Relaxed structures from a DFT study of an adlayer of chd on Rh(211)

They can include metastable forms and reference structures, such as a clean host or a free molecule. Learned potentials proposed many of the starting structures, and made any amorphous part.

A slab (C6H8Rh72), relaxed in rev-vdW-DF2 with the first 36 atoms held:
86
Lattice="10.4379 0 0 -2.0876 10.227 0 0 0 27.5" pbc="T T F"
Rh 9.394 0.852 6
Rh 7.307 2.557 6
Rh 5.219 4.261 6
Rh 3.131 5.966 6
Rh 1.044 7.67 6
Rh -1.044 9.375 6
Rh 3.479 0 6.778
Rh 1.392 1.704 6.778
Rh -0.696 3.409 6.778
Rh 7.654 5.114 6.778
Rh 5.567 6.818 6.778
Rh 3.479 8.523 6.778
Rh 5.915 0.852 7.556
Rh 3.827 2.557 7.556
Rh 1.74 4.261 7.556
Rh -0.348 5.966 7.556
Rh 8.002 7.67 7.556
Rh 5.915 9.375 7.556
Rh 0 0 8.334
Rh 8.35 1.704 8.334
Rh 6.263 3.409 8.334
Rh 4.175 5.114 8.334
Rh 2.088 6.818 8.334
Rh 0 8.523 8.334
Rh 2.436 0.852 9.112
Rh 0.348 2.557 9.112
Rh 8.698 4.261 9.112
Rh 6.611 5.966 9.112
Rh 4.523 7.67 9.112
Rh 2.436 9.375 9.112
Rh 6.959 0 9.89
Rh 4.871 1.704 9.89
Rh 2.783 3.409 9.89
Rh 0.696 5.114 9.89
Rh -1.392 6.818 9.89
Rh 6.959 8.523 9.89
Rh 9.383 0.838 10.653
Rh 7.295 2.539 10.655
Rh 5.206 4.247 10.661
Rh 3.116 5.952 10.656
Rh 1.032 7.657 10.653
Rh -1.054 9.362 10.657
Rh 1.378 1.681 11.401
Rh 9.729 3.384 11.396
Rh 7.643 5.094 11.39
Rh 5.55 6.802 11.392
Rh 3.458 8.505 11.397
Rh 1.371 10.208 11.402
Rh 5.895 0.866 12.205
Rh 3.831 2.561 12.211
Rh 1.757 4.247 12.201
Rh -0.34 5.958 12.179
Rh 8.002 7.67 12.175
Rh 5.906 9.38 12.179
Rh 8.346 1.708 13.036
Rh 6.268 3.415 13.014
Rh 4.182 5.12 13.026
Rh 2.094 6.816 13.035
Rh -0.001 8.512 13.04
Rh 8.34 10.224 13.039
Rh 2.405 0.816 13.686
Rh 0.323 2.548 13.694
Rh 8.691 4.257 13.691
Rh 6.61 5.963 13.693
Rh 4.521 7.658 13.695
Rh 2.431 9.351 13.697
Rh 0.65 5.085 14.408
Rh 9.009 6.775 14.415
Rh 6.924 8.479 14.415
Rh 4.85 10.174 14.411
Rh 4.85 1.652 14.492
Rh 2.731 3.381 14.49
H 6.027 4.12 15.647
C 4.052 1.695 16.532
C 5.353 2.262 16.506
C 2.866 2.546 16.498
C 3.005 3.961 16.542
H 4.414 5.589 16.462
C 5.58 3.756 16.597
H 1.9 2.079 16.704
H 3.919 0.646 16.814
H 6.186 1.629 16.828
H 2.124 4.54 16.842
C 4.324 4.589 16.919
H 6.355 3.946 17.358
H 4.276 4.758 18.013

A slab (C6H8Rh72), relaxed in rev-vdW-DF2 with the first 36 atoms held:
86
Lattice="10.4379 0 0 -2.0876 10.227 0 0 0 27.5" pbc="T T F"
Rh 9.394 0.852 6
Rh 7.307 2.557 6
Rh 5.219 4.261 6
Rh 3.131 5.966 6
Rh 1.044 7.67 6
Rh -1.044 9.375 6
Rh 3.479 0 6.778
Rh 1.392 1.704 6.778
Rh -0.696 3.409 6.778
Rh 7.654 5.114 6.778
Rh 5.567 6.818 6.778
Rh 3.479 8.523 6.778
Rh 5.915 0.852 7.556
Rh 3.827 2.557 7.556
Rh 1.74 4.261 7.556
Rh -0.348 5.966 7.556
Rh 8.002 7.67 7.556
Rh 5.915 9.375 7.556
Rh 0 0 8.334
Rh 8.35 1.704 8.334
Rh 6.263 3.409 8.334
Rh 4.175 5.114 8.334
Rh 2.088 6.818 8.334
Rh 0 8.523 8.334
Rh 2.436 0.852 9.112
Rh 0.348 2.557 9.112
Rh 8.698 4.261 9.112
Rh 6.611 5.966 9.112
Rh 4.523 7.67 9.112
Rh 2.436 9.375 9.112
Rh 6.959 0 9.89
Rh 4.871 1.704 9.89
Rh 2.783 3.409 9.89
Rh 0.696 5.114 9.89
Rh -1.392 6.818 9.89
Rh 6.959 8.523 9.89
Rh 9.383 0.834 10.655
Rh 7.294 2.543 10.66
Rh 5.204 4.247 10.656
Rh 3.12 5.952 10.653
Rh 1.033 7.657 10.657
Rh -1.055 9.36 10.653
Rh 1.378 1.68 11.396
Rh 9.73 3.389 11.39
Rh 7.637 5.097 11.393
Rh 5.545 6.801 11.397
Rh 3.459 8.504 11.402
Rh 1.378 10.204 11.401
Rh 5.919 0.856 12.211
Rh 3.844 2.542 12.201
Rh 1.747 4.254 12.179
Rh -0.349 5.965 12.175
Rh 7.993 7.676 12.179
Rh 5.895 9.389 12.205
Rh 10.434 0.003 13.037
Rh 8.356 1.711 13.012
Rh 6.268 3.414 13.026
Rh 4.182 5.111 13.035
Rh 2.086 6.808 13.041
Rh -0.01 8.519 13.039
Rh 2.41 0.843 13.693
Rh 0.34 2.553 13.691
Rh 8.697 4.258 13.694
Rh 6.607 5.954 13.695
Rh 4.519 7.647 13.698
Rh 2.407 9.339 13.686
Rh 2.738 3.38 14.408
Rh 0.658 5.07 14.415
Rh 9.011 6.774 14.415
Rh 6.937 8.469 14.411
Rh 4.813 1.673 14.491
Rh 4.854 10.181 14.492
H 8.049 2.469 15.622
C 7.443 0.594 16.5
C 4.952 0.825 16.495
C 5.06 2.242 16.548
H 6.432 3.904 16.5
C 4.068 10.226 16.534
C 7.636 2.094 16.583
H 3.994 0.336 16.693
H 4.166 2.801 16.85
H 3.958 9.177 16.823
H 6.204 10.208 16.82
C 6.367 2.892 16.933
H 8.424 2.307 17.325
H 6.321 3.033 18.032

A slab (C6H8Rh72), relaxed in rev-vdW-DF2 with the first 36 atoms held:
86
Lattice="10.4379 0 0 -2.0876 10.227 0 0 0 27.5" pbc="T T F"
Rh 9.394 0.852 6
Rh 7.307 2.557 6
Rh 5.219 4.261 6
Rh 3.131 5.966 6
Rh 1.044 7.67 6
Rh -1.044 9.375 6
Rh 3.479 0 6.778
Rh 1.392 1.704 6.778
Rh -0.696 3.409 6.778
Rh 7.654 5.114 6.778
Rh 5.567 6.818 6.778
Rh 3.479 8.523 6.778
Rh 5.915 0.852 7.556
Rh 3.827 2.557 7.556
Rh 1.74 4.261 7.556
Rh -0.348 5.966 7.556
Rh 8.002 7.67 7.556
Rh 5.915 9.375 7.556
Rh 0 0 8.334
Rh 8.35 1.704 8.334
Rh 6.263 3.409 8.334
Rh 4.175 5.114 8.334
Rh 2.088 6.818 8.334
Rh 0 8.523 8.334
Rh 2.436 0.852 9.112
Rh 0.348 2.557 9.112
Rh 8.698 4.261 9.112
Rh 6.611 5.966 9.112
Rh 4.523 7.67 9.112
Rh 2.436 9.375 9.112
Rh 6.959 0 9.89
Rh 4.871 1.704 9.89
Rh 2.783 3.409 9.89
Rh 0.696 5.114 9.89
Rh -1.392 6.818 9.89
Rh 6.959 8.523 9.89
Rh 9.383 0.84 10.657
Rh 7.294 2.542 10.655
Rh 5.208 4.245 10.657
Rh 3.119 5.951 10.658
Rh 1.03 7.657 10.655
Rh -1.056 9.361 10.655
Rh 1.373 1.685 11.402
Rh 9.726 3.386 11.403
Rh 7.64 5.087 11.399
Rh 5.555 6.799 11.39
Rh 3.462 8.506 11.391
Rh 1.368 10.209 11.398
Rh 5.905 0.858 12.178
Rh 3.81 2.569 12.205
Rh 1.741 4.257 12.2
Rh -0.334 5.95 12.2
Rh 8.01 7.663 12.183
Rh 5.915 9.377 12.175
Rh 8.341 1.703 13.042
Rh 6.249 3.41 13.037
Rh 4.18 5.127 13.025
Rh 2.098 6.825 13.02
Rh 0.002 8.513 13.036
Rh 8.347 10.224 13.04
Rh 2.433 0.826 13.691
Rh 0.324 2.545 13.696
Rh 8.67 4.252 13.696
Rh 6.595 5.96 13.694
Rh 4.518 7.667 13.69
Rh 2.432 9.361 13.694
Rh 4.848 1.639 14.411
Rh 8.984 6.784 14.41
Rh 6.917 8.482 14.415
Rh 4.838 10.183 14.415
Rh 2.756 3.371 14.481
Rh 0.667 5.118 14.481
H 0.41 2.151 15.856
H 2.113 6.399 16.347
C 2.729 4.299 16.442
C 1.744 5.369 16.36
C 2.313 2.945 16.571
H 3.773 4.574 16.618
C 0.372 5.094 16.618
C 0.856 2.589 16.791
H 3.049 2.218 16.924
H -0.265 5.942 16.897
H 9.363 3.549 17.048
C -0.014 3.772 17.238
H 0.784 1.765 17.521
H 0.089 3.895 18.335

A slab (C6H8Rh72), relaxed in rev-vdW-DF2 with the first 36 atoms held:
86
Lattice="10.4379 0 0 -2.0876 10.227 0 0 0 27.5" pbc="T T F"
Rh 9.394 0.852 6
Rh 7.307 2.557 6
Rh 5.219 4.261 6
Rh 3.131 5.966 6
Rh 1.044 7.67 6
Rh -1.044 9.375 6
Rh 3.479 0 6.778
Rh 1.392 1.704 6.778
Rh -0.696 3.409 6.778
Rh 7.654 5.114 6.778
Rh 5.567 6.818 6.778
Rh 3.479 8.523 6.778
Rh 5.915 0.852 7.556
Rh 3.827 2.557 7.556
Rh 1.74 4.261 7.556
Rh -0.348 5.966 7.556
Rh 8.002 7.67 7.556
Rh 5.915 9.375 7.556
Rh 0 0 8.334
Rh 8.35 1.704 8.334
Rh 6.263 3.409 8.334
Rh 4.175 5.114 8.334
Rh 2.088 6.818 8.334
Rh 0 8.523 8.334
Rh 2.436 0.852 9.112
Rh 0.348 2.557 9.112
Rh 8.698 4.261 9.112
Rh 6.611 5.966 9.112
Rh 4.523 7.67 9.112
Rh 2.436 9.375 9.112
Rh 6.959 0 9.89
Rh 4.871 1.704 9.89
Rh 2.783 3.409 9.89
Rh 0.696 5.114 9.89
Rh -1.392 6.818 9.89
Rh 6.959 8.523 9.89
Rh 9.388 0.838 10.66
Rh 7.296 2.543 10.659
Rh 5.209 4.251 10.661
Rh 3.119 5.951 10.658
Rh 1.033 7.658 10.658
Rh -1.051 9.366 10.656
Rh 1.383 1.676 11.426
Rh 9.734 3.376 11.403
Rh 7.639 5.096 11.39
Rh 5.549 6.798 11.395
Rh 3.455 8.505 11.396
Rh 1.366 10.215 11.412
Rh 5.896 0.861 12.183
Rh 3.818 2.553 12.19
Rh 1.761 4.242 12.199
Rh -0.342 5.956 12.179
Rh 8.002 7.673 12.175
Rh 5.907 9.378 12.176
Rh 8.333 1.703 13.039
Rh 6.256 3.415 13.034
Rh 4.184 5.11 13.039
Rh 2.096 6.808 13.033
Rh -0.002 8.514 13.033
Rh -2.087 10.22 13.033
Rh 0.315 2.563 13.7
Rh 8.676 4.257 13.691
Rh 6.607 5.961 13.695
Rh 4.521 7.66 13.698
Rh 2.447 9.343 13.679
Rh 2.425 0.802 13.815
Rh 0.635 5.11 14.406
Rh 9.002 6.781 14.413
Rh 6.925 8.483 14.416
Rh 4.853 10.177 14.409
Rh 4.831 1.659 14.456
Rh 2.723 3.414 14.491
H 0.178 2.326 15.811
C 2.623 0.409 15.913
H 0.799 9.568 15.97
H 0.522 0.059 16.333
C 3.759 1.293 16.258
C 3.432 2.685 16.52
C 2.078 3.146 16.518
C 0.921 2.174 16.647
C 1.343 0.705 16.684
H 4.617 0.862 16.799
H 4.216 3.34 16.909
H 1.908 4.14 16.949
H 0.332 2.429 17.547
H 1.541 0.422 17.739

A slab (C12H16Rh72), relaxed in rev-vdW-DF2 with the first 36 atoms held:
100
Lattice="10.4379 0 0 -2.0876 10.227 0 0 0 27.5" pbc="T T F"
Rh 9.394 0.852 6
Rh 7.307 2.557 6
Rh 5.219 4.261 6
Rh 3.131 5.966 6
Rh 1.044 7.67 6
Rh -1.044 9.375 6
Rh 3.479 0 6.778
Rh 1.392 1.704 6.778
Rh -0.696 3.409 6.778
Rh 7.654 5.114 6.778
Rh 5.567 6.818 6.778
Rh 3.479 8.523 6.778
Rh 5.915 0.852 7.556
Rh 3.827 2.557 7.556
Rh 1.74 4.261 7.556
Rh -0.348 5.966 7.556
Rh 8.002 7.67 7.556
Rh 5.915 9.375 7.556
Rh 0 0 8.334
Rh 8.35 1.704 8.334
Rh 6.263 3.409 8.334
Rh 4.175 5.114 8.334
Rh 2.088 6.818 8.334
Rh 0 8.523 8.334
Rh 2.436 0.852 9.112
Rh 0.348 2.557 9.112
Rh 8.698 4.261 9.112
Rh 6.611 5.966 9.112
Rh 4.523 7.67 9.112
Rh 2.436 9.375 9.112
Rh 6.959 0 9.89
Rh 4.871 1.704 9.89
Rh 2.783 3.409 9.89
Rh 0.696 5.114 9.89
Rh -1.392 6.818 9.89
Rh 6.959 8.523 9.89
Rh 9.382 0.834 10.649
Rh 3.12 5.947 10.649
Rh 7.294 2.543 10.659
Rh 5.204 4.246 10.65
Rh 1.031 7.657 10.659
Rh -1.059 9.36 10.65
Rh 1.377 1.687 11.398
Rh 9.73 3.396 11.397
Rh 7.644 5.098 11.4
Rh 5.552 6.8 11.398
Rh 3.467 8.509 11.397
Rh 1.381 10.212 11.4
Rh 5.92 0.859 12.211
Rh 3.838 2.55 12.204
Rh 1.728 4.272 12.209
Rh -0.343 5.972 12.211
Rh 8.013 7.664 12.204
Rh 5.903 9.386 12.209
Rh 0.004 0.002 13.028
Rh 8.36 1.704 13.008
Rh 6.258 3.413 13.023
Rh 4.179 5.116 13.028
Rh 2.097 6.817 13.007
Rh -0.005 8.526 13.023
Rh 2.412 0.841 13.695
Rh 0.343 2.542 13.696
Rh 8.677 4.229 13.688
Rh 6.588 5.955 13.696
Rh 4.518 7.655 13.695
Rh 2.414 9.342 13.688
Rh 2.752 3.373 14.406
Rh 6.927 8.487 14.406
Rh 4.808 1.669 14.498
Rh 0.69 5.086 14.496
Rh 8.983 6.783 14.498
Rh 4.865 10.198 14.496
H 7.979 2.577 15.61
H 1.714 7.699 15.604
C 6.193 0.027 16.537
C 7.458 0.67 16.483
C 4.961 0.809 16.496
H 6.316 3.941 16.516
C -0.065 5.146 16.538
C 1.199 5.793 16.481
C 9.139 5.926 16.498
H 0.049 9.061 16.51
C 5.015 2.231 16.552
C 7.593 2.178 16.573
C -1.248 7.348 16.551
C 1.33 7.3 16.569
H 4.021 0.288 16.696
H 8.201 5.403 16.699
H 8.333 0.094 16.799
H -0.13 4.099 16.847
H 2.076 5.219 16.795
H 4.038 9.206 16.843
H 4.1 2.752 16.863
C 6.297 2.924 16.945
H 8.275 7.867 16.862
C 0.033 8.045 16.941
H 8.377 2.413 17.315
H 2.115 7.538 17.308
H 6.256 3.052 18.046
H -0.006 8.174 18.042

A slab (C12H16Rh72), relaxed in rev-vdW-DF2 with the first 36 atoms held:
100
Lattice="10.4379 0 0 -2.0876 10.227 0 0 0 27.5" pbc="T T F"
Rh 9.394 0.852 6
Rh 7.307 2.557 6
Rh 5.219 4.261 6
Rh 3.131 5.966 6
Rh 1.044 7.67 6
Rh -1.044 9.375 6
Rh 3.479 0 6.778
Rh 1.392 1.704 6.778
Rh -0.696 3.409 6.778
Rh 7.654 5.114 6.778
Rh 5.567 6.818 6.778
Rh 3.479 8.523 6.778
Rh 5.915 0.852 7.556
Rh 3.827 2.557 7.556
Rh 1.74 4.261 7.556
Rh -0.348 5.966 7.556
Rh 8.002 7.67 7.556
Rh 5.915 9.375 7.556
Rh 0 0 8.334
Rh 8.35 1.704 8.334
Rh 6.263 3.409 8.334
Rh 4.175 5.114 8.334
Rh 2.088 6.818 8.334
Rh 0 8.523 8.334
Rh 2.436 0.852 9.112
Rh 0.348 2.557 9.112
Rh 8.698 4.261 9.112
Rh 6.611 5.966 9.112
Rh 4.523 7.67 9.112
Rh 2.436 9.375 9.112
Rh 6.959 0 9.89
Rh 4.871 1.704 9.89
Rh 2.783 3.409 9.89
Rh 0.696 5.114 9.89
Rh -1.392 6.818 9.89
Rh 6.959 8.523 9.89
Rh 5.204 4.246 10.649
Rh -1.059 9.36 10.649
Rh 9.383 0.834 10.65
Rh 7.296 2.542 10.659
Rh 3.12 5.948 10.65
Rh 1.033 7.655 10.659
Rh 1.378 1.686 11.399
Rh 9.729 3.395 11.401
Rh 7.644 5.099 11.397
Rh 5.553 6.799 11.398
Rh 3.467 8.509 11.4
Rh 1.381 10.212 11.398
Rh 5.921 0.858 12.211
Rh 3.841 2.547 12.209
Rh 1.731 4.27 12.204
Rh -0.342 5.972 12.211
Rh 8.016 7.661 12.209
Rh 5.907 9.383 12.203
Rh 0.002 0.005 13.028
Rh 8.356 1.701 13.023
Rh 6.261 3.418 13.007
Rh 4.177 5.118 13.028
Rh 2.093 6.815 13.023
Rh -0.003 8.532 13.008
Rh 2.423 0.845 13.696
Rh 0.343 2.533 13.696
Rh 8.671 4.234 13.688
Rh 6.597 5.958 13.695
Rh 4.517 7.646 13.695
Rh 2.408 9.348 13.688
Rh 2.755 3.371 14.406
Rh 6.93 8.484 14.406
Rh 4.848 1.695 14.498
Rh 0.676 5.047 14.498
Rh 9.018 6.804 14.497
Rh 4.85 10.157 14.498
H 7.212 3.221 15.609
H 0.909 8.354 15.61
C 5.061 0.966 16.539
H 8.876 1.851 16.502
C 5.446 2.332 16.481
C -0.188 5.028 16.499
C 1.191 5.377 16.549
C -1.209 6.071 16.538
H 2.593 7.005 16.499
C -0.843 7.442 16.484
C 3.982 10.138 16.498
C 7.453 0.241 16.55
C 6.898 2.759 16.571
C 0.603 7.888 16.573
H -0.502 4.001 16.704
H 3.655 9.115 16.7
H 4.048 0.696 16.849
H 4.71 3.079 16.796
H 8.217 5.787 16.844
H -1.589 8.178 16.801
C 7.886 1.635 16.938
H 1.893 4.592 16.859
C 1.606 6.776 16.936
H 6.056 9.673 16.861
H 6.975 3.571 17.316
H 0.671 8.701 17.317
H 8.027 1.622 18.038
H 1.748 6.763 18.036

A slab (C12H16Rh72), relaxed in rev-vdW-DF2 with the first 36 atoms held:
100
Lattice="10.4379 0 0 -2.0876 10.227 0 0 0 27.5" pbc="T T F"
Rh 9.394 0.852 6
Rh 7.307 2.557 6
Rh 5.219 4.261 6
Rh 3.131 5.966 6
Rh 1.044 7.67 6
Rh -1.044 9.375 6
Rh 3.479 0 6.778
Rh 1.392 1.704 6.778
Rh -0.696 3.409 6.778
Rh 7.654 5.114 6.778
Rh 5.567 6.818 6.778
Rh 3.479 8.523 6.778
Rh 5.915 0.852 7.556
Rh 3.827 2.557 7.556
Rh 1.74 4.261 7.556
Rh -0.348 5.966 7.556
Rh 8.002 7.67 7.556
Rh 5.915 9.375 7.556
Rh 0 0 8.334
Rh 8.35 1.704 8.334
Rh 6.263 3.409 8.334
Rh 4.175 5.114 8.334
Rh 2.088 6.818 8.334
Rh 0 8.523 8.334
Rh 2.436 0.852 9.112
Rh 0.348 2.557 9.112
Rh 8.698 4.261 9.112
Rh 6.611 5.966 9.112
Rh 4.523 7.67 9.112
Rh 2.436 9.375 9.112
Rh 6.959 0 9.89
Rh 4.871 1.704 9.89
Rh 2.783 3.409 9.89
Rh 0.696 5.114 9.89
Rh -1.392 6.818 9.89
Rh 6.959 8.523 9.89
Rh 9.382 0.839 10.657
Rh 7.29 2.542 10.652
Rh 5.206 4.245 10.654
Rh 3.119 5.952 10.657
Rh 1.028 7.656 10.652
Rh -1.057 9.358 10.654
Rh 1.381 1.692 11.397
Rh 9.729 3.394 11.398
Rh 7.637 5.093 11.403
Rh 5.556 6.805 11.397
Rh 3.466 8.508 11.398
Rh 1.374 10.207 11.403
Rh 5.922 0.845 12.203
Rh 3.817 2.566 12.213
Rh 1.742 4.262 12.203
Rh -0.34 5.958 12.204
Rh 7.992 7.68 12.213
Rh 5.917 9.375 12.203
Rh 0.004 0.013 13.021
Rh 8.355 1.712 13.017
Rh 6.253 3.404 13.032
Rh 4.179 5.127 13.021
Rh 2.092 6.826 13.017
Rh -0.01 8.517 13.032
Rh 2.424 0.83 13.693
Rh 0.329 2.551 13.69
Rh 8.675 4.246 13.697
Rh 6.599 5.943 13.692
Rh 4.504 7.665 13.69
Rh 2.412 9.36 13.697
Rh 4.822 1.651 14.407
Rh 8.997 6.764 14.407
Rh 6.932 0.007 14.488
Rh 2.762 3.38 14.488
Rh 0.669 5.12 14.489
Rh 6.936 8.492 14.488
H 0.455 2.155 15.902
H 4.623 7.273 15.902
H 8.372 1.312 16.333
H 2.103 6.426 16.336
C 8.016 0.278 16.353
C 2.749 4.333 16.435
C 1.75 5.391 16.355
C 6.924 9.444 16.435
C 2.35 2.975 16.586
H 3.793 4.619 16.597
C 0.382 5.101 16.623
C 6.521 8.087 16.586
H 7.968 9.727 16.598
C 4.559 10.22 16.623
C 0.899 2.603 16.83
C 5.069 7.72 16.83
H 6.007 0.839 16.903
H 3.099 2.263 16.945
H -0.261 5.945 16.903
H 7.267 7.373 16.945
H 9.396 3.547 17.091
H 3.131 8.67 17.091
C 0.02 3.784 17.269
C 4.193 8.903 17.269
H 0.847 1.793 17.578
H 5.014 6.91 17.578
H 0.131 3.923 18.364
H 4.304 9.042 18.364

A slab (C12H16Rh72), relaxed in rev-vdW-DF2 with the first 36 atoms held:
100
Lattice="10.4379 0 0 -2.0876 10.227 0 0 0 27.5" pbc="T T F"
Rh 9.394 0.852 6
Rh 7.307 2.557 6
Rh 5.219 4.261 6
Rh 3.131 5.966 6
Rh 1.044 7.67 6
Rh -1.044 9.375 6
Rh 3.479 0 6.778
Rh 1.392 1.704 6.778
Rh -0.696 3.409 6.778
Rh 7.654 5.114 6.778
Rh 5.567 6.818 6.778
Rh 3.479 8.523 6.778
Rh 5.915 0.852 7.556
Rh 3.827 2.557 7.556
Rh 1.74 4.261 7.556
Rh -0.348 5.966 7.556
Rh 8.002 7.67 7.556
Rh 5.915 9.375 7.556
Rh 0 0 8.334
Rh 8.35 1.704 8.334
Rh 6.263 3.409 8.334
Rh 4.175 5.114 8.334
Rh 2.088 6.818 8.334
Rh 0 8.523 8.334
Rh 2.436 0.852 9.112
Rh 0.348 2.557 9.112
Rh 8.698 4.261 9.112
Rh 6.611 5.966 9.112
Rh 4.523 7.67 9.112
Rh 2.436 9.375 9.112
Rh 6.959 0 9.89
Rh 4.871 1.704 9.89
Rh 2.783 3.409 9.89
Rh 0.696 5.114 9.89
Rh -1.392 6.818 9.89
Rh 6.959 8.523 9.89
Rh 9.38 0.837 10.652
Rh 7.295 2.54 10.652
Rh 5.207 4.247 10.657
Rh 3.116 5.95 10.654
Rh 1.032 7.652 10.654
Rh -1.055 9.36 10.657
Rh 1.379 1.691 11.398
Rh 9.726 3.389 11.401
Rh 7.643 5.099 11.398
Rh 5.556 6.805 11.397
Rh 3.462 8.501 11.404
Rh 1.381 10.213 11.397
Rh 5.906 0.859 12.207
Rh 3.825 2.561 12.203
Rh 1.75 4.253 12.209
Rh -0.358 5.974 12.209
Rh 8.007 7.669 12.204
Rh 5.924 9.367 12.207
Rh 0.011 0.007 13.016
Rh 8.346 1.699 13.03
Rh 6.267 3.421 13.015
Rh 4.182 5.122 13.022
Rh 2.079 6.808 13.034
Rh 0.007 8.531 13.023
Rh 2.432 0.836 13.69
Rh 0.329 2.544 13.693
Rh 8.689 4.239 13.693
Rh 6.595 5.959 13.69
Rh 4.5 7.652 13.696
Rh 2.422 9.349 13.697
Rh 0.651 5.059 14.41
Rh 4.823 10.169 14.405
Rh 4.879 1.681 14.487
Rh 2.76 3.387 14.489
Rh 9.027 6.787 14.49
Rh 6.935 8.528 14.487
H 2.026 0.9 15.924
H 6.716 5.58 15.918
C 4.948 2.794 16.347
H 5.896 3.338 16.321
C 8.015 8.811 16.348
H 8.369 9.845 16.322
C 3.718 3.57 16.429
C -1.425 7.752 16.432
C 4.93 1.396 16.623
C 2.464 2.919 16.594
H 3.799 4.651 16.581
C 8.614 6.396 16.592
H -0.38 8.04 16.59
C 6.647 8.525 16.623
C 2.382 1.425 16.847
C 7.163 6.03 16.842
H 5.883 0.93 16.899
H 6.007 9.372 16.899
H 1.623 3.518 16.955
H -1.076 5.685 16.952
H 5.223 6.975 17.1
H 1.594 9.929 17.104
C 3.712 0.79 17.28
C 6.285 7.213 17.277
H 1.603 1.221 17.602
H 7.112 5.225 17.596
H 3.835 0.928 18.373
H 6.396 7.358 18.371

A slab (C18H24Rh72), relaxed in rev-vdW-DF2 with the first 36 atoms held:
114
Lattice="10.4379 0 0 -2.0876 10.227 0 0 0 27.5" pbc="T T F"
Rh 9.394 0.852 6
Rh 7.307 2.557 6
Rh 5.219 4.261 6
Rh 3.131 5.966 6
Rh 1.044 7.67 6
Rh -1.044 9.375 6
Rh 3.479 0 6.778
Rh 1.392 1.704 6.778
Rh -0.696 3.409 6.778
Rh 7.654 5.114 6.778
Rh 5.567 6.818 6.778
Rh 3.479 8.523 6.778
Rh 5.915 0.852 7.556
Rh 3.827 2.557 7.556
Rh 1.74 4.261 7.556
Rh -0.348 5.966 7.556
Rh 8.002 7.67 7.556
Rh 5.915 9.375 7.556
Rh 0 0 8.334
Rh 8.35 1.704 8.334
Rh 6.263 3.409 8.334
Rh 4.175 5.114 8.334
Rh 2.088 6.818 8.334
Rh 0 8.523 8.334
Rh 2.436 0.852 9.112
Rh 0.348 2.557 9.112
Rh 8.698 4.261 9.112
Rh 6.611 5.966 9.112
Rh 4.523 7.67 9.112
Rh 2.436 9.375 9.112
Rh 6.959 0 9.89
Rh 4.871 1.704 9.89
Rh 2.783 3.409 9.89
Rh 0.696 5.114 9.89
Rh -1.392 6.818 9.89
Rh 6.959 8.523 9.89
Rh 9.38 0.836 10.643
Rh 7.294 2.545 10.648
Rh 5.212 4.242 10.644
Rh 3.126 5.956 10.631
Rh 1.024 7.661 10.657
Rh -1.056 9.348 10.667
Rh 1.386 1.679 11.404
Rh 9.733 3.401 11.386
Rh 7.638 5.101 11.4
Rh 5.561 6.814 11.4
Rh 3.465 8.513 11.412
Rh 1.387 10.197 11.408
Rh 3.819 2.545 12.208
Rh 1.746 4.265 12.179
Rh -0.36 5.983 12.202
Rh 5.911 9.399 12.22
Rh 5.901 0.861 12.262
Rh 7.984 7.694 12.252
Rh 10.409 0.022 12.996
Rh 8.355 1.71 12.993
Rh 6.268 3.411 13.021
Rh 4.198 5.118 12.977
Rh 2.11 6.8 12.97
Rh -0.012 8.534 13.144
Rh 2.427 0.876 13.706
Rh 0.316 2.549 13.679
Rh 8.679 4.211 13.682
Rh 6.616 5.918 13.697
Rh 4.513 7.633 13.671
Rh 2.463 9.338 13.766
Rh 2.774 3.478 14.44
Rh 0.628 5.034 14.395
Rh 6.99 0.028 14.488
Rh 4.834 1.758 14.548
Rh 9.064 6.722 14.528
Rh 6.838 8.352 14.625
C 0.27 9.167 15.232
H 2.148 0.046 15.421
H 1.889 6.656 15.385
C 1.639 8.805 15.617
C -0.861 8.408 15.748
H -1.776 8.996 15.805
H 9.748 0.637 15.956
H 3.995 5.148 16.145
H 5.85 3.514 16.234
C 3.738 4.088 16.239
C 1.837 7.42 16.205
H 2.084 9.588 16.238
C 4.827 3.124 16.286
H 4.813 7.433 16.333
C 5.427 8.336 16.407
C 7.632 0.587 16.482
H 1.403 1.802 16.476
C 2.402 3.699 16.547
C -0.666 7.231 16.529
C 4.756 9.625 16.49
H 7.151 1.537 16.717
C 4.562 1.806 16.742
H 1.687 4.5 16.749
H 2.803 7.362 16.732
C 9.104 0.523 16.85
C 6.767 8.239 16.825
H 3.712 9.63 16.792
H 5.411 1.251 17.138
C 0.696 7.025 17.143
H 7.124 7.245 17.104
C 2.061 2.361 17.165
H 8.952 6.902 17.173
H 3.044 0.456 17.525
H 9.344 1.381 17.502
C 3.296 1.529 17.531
H 0.822 5.993 17.504
C 7.318 9.434 17.581
H 8.394 9.332 17.786
H 1.454 2.529 18.074
H 0.734 7.665 18.052
H 3.568 1.752 18.582
H 6.815 9.455 18.569
